Relaxed crystal structures

InAl2N3 (Cmc21), relaxed in LDA:
{"group": "Cmc2_1", "cell": {"a": 9.673, "b": 5.563, "c": 5.166}, "sites": [["In", "4a", 0, 0.1778, 0], ["Al", "8b", 0.1715, 0.3365, 0.4957], ["N", "4a", 0, 0.1998, 0.5826], ["N", "8b", 0.1842, 0.3509, 0.1312]]}
